Relaxed structures: P63/mmc Ho(10-10) on Fm-3m SrO(100)

2 cells of Ho(10-10) on 3 of SrO(100), with [1-210] along [011]; the film is strained by +1.3% and −1.5% in the plane and +0.0% along its normal. The learned potential PET-MAD placed the film on the substrate, for up to three pairs of terminations. DFT then relaxed up to 6 Å on each side of the interface, with the rest of the substrate held and the rest of the film rigid, and the same atoms of each slab alone.

The interface (Ho16O21Sr21), relaxed in r2SCAN+rVV10:
58
Lattice="3.6408 0 0 0 10.9224 0 0 0 43.2" pbc="T T F"
Sr 3.64 0 7.219
Sr 3.64 3.641 7.219
Sr 3.64 7.282 7.219
O 1.819 1.816 7.289
O 1.819 5.457 7.289
O 1.819 9.098 7.289
O 3.639 0.001 9.77
Sr 1.821 1.822 9.768
O 3.639 3.642 9.77
Sr 1.821 5.463 9.768
O 3.639 7.283 9.77
Sr 1.821 9.104 9.768
Sr 0 0 12.35
O 1.82 1.82 12.35
Sr 0 3.641 12.35
O 1.82 5.461 12.35
Sr 0 7.282 12.35
O 1.82 9.102 12.35
O 0 0 14.924
Sr 1.82 1.82 14.924
O 0 3.641 14.924
Sr 1.82 5.461 14.924
O 0 7.282 14.924
Sr 1.82 9.102 14.924
Sr 0 0 17.499
O 1.82 1.82 17.499
Sr 0 3.641 17.499
O 1.82 5.461 17.499
Sr 0 7.282 17.499
O 1.82 9.102 17.499
Sr 1.821 5.461 19.959
Sr 1.821 1.817 20.137
O 0.001 3.578 20.055
O 0.001 7.343 20.055
Sr 1.821 9.104 20.137
O 0.001 -0.001 20.251
O 1.821 5.46 22.285
Sr 0.001 3.817 22.611
Sr 0.001 7.104 22.611
Sr 0.001 -0.001 22.927
O 1.821 1.947 22.989
O 1.821 8.973 22.989
Ho 1.822 2.317 25.214
Ho 1.822 8.602 25.215
Ho 0.002 5.459 26.421
Ho 0.001 10.921 26.77
Ho 0.002 2.767 28.392
Ho 0.001 8.152 28.391
Ho 1.822 5.46 29.422
Ho 1.821 10.92 29.568
Ho 1.823 2.729 31.572
Ho 1.823 8.19 31.572
Ho 0.002 -0.001 32.65
Ho 0.002 5.46 32.65
Ho 3.635 2.727 34.633
Ho 3.635 8.188 34.633
Ho 1.816 0 35.749
Ho 1.816 5.461 35.749

The strained slab of P63/mmc Ho(10-10) alone (Ho16), relaxed in r2SCAN+rVV10:
16
Lattice="3.6408 0 0 0 10.9224 0 0 0 24" pbc="T T F"
Ho 1.824 2.731 6.93
Ho 1.824 8.192 6.93
Ho 0.004 0 8.033
Ho 0.004 5.461 8.033
Ho 0.004 2.731 9.887
Ho 0.004 8.192 9.887
Ho 1.824 0 10.98
Ho 1.824 5.461 10.98
Ho 1.828 2.731 13.085
Ho 1.828 8.192 13.085
Ho 0.006 0.001 14.164
Ho 0.006 5.462 14.164
Ho 3.639 2.729 16.146
Ho 3.639 8.19 16.146
Ho 1.82 0.002 17.262
Ho 1.82 5.463 17.262
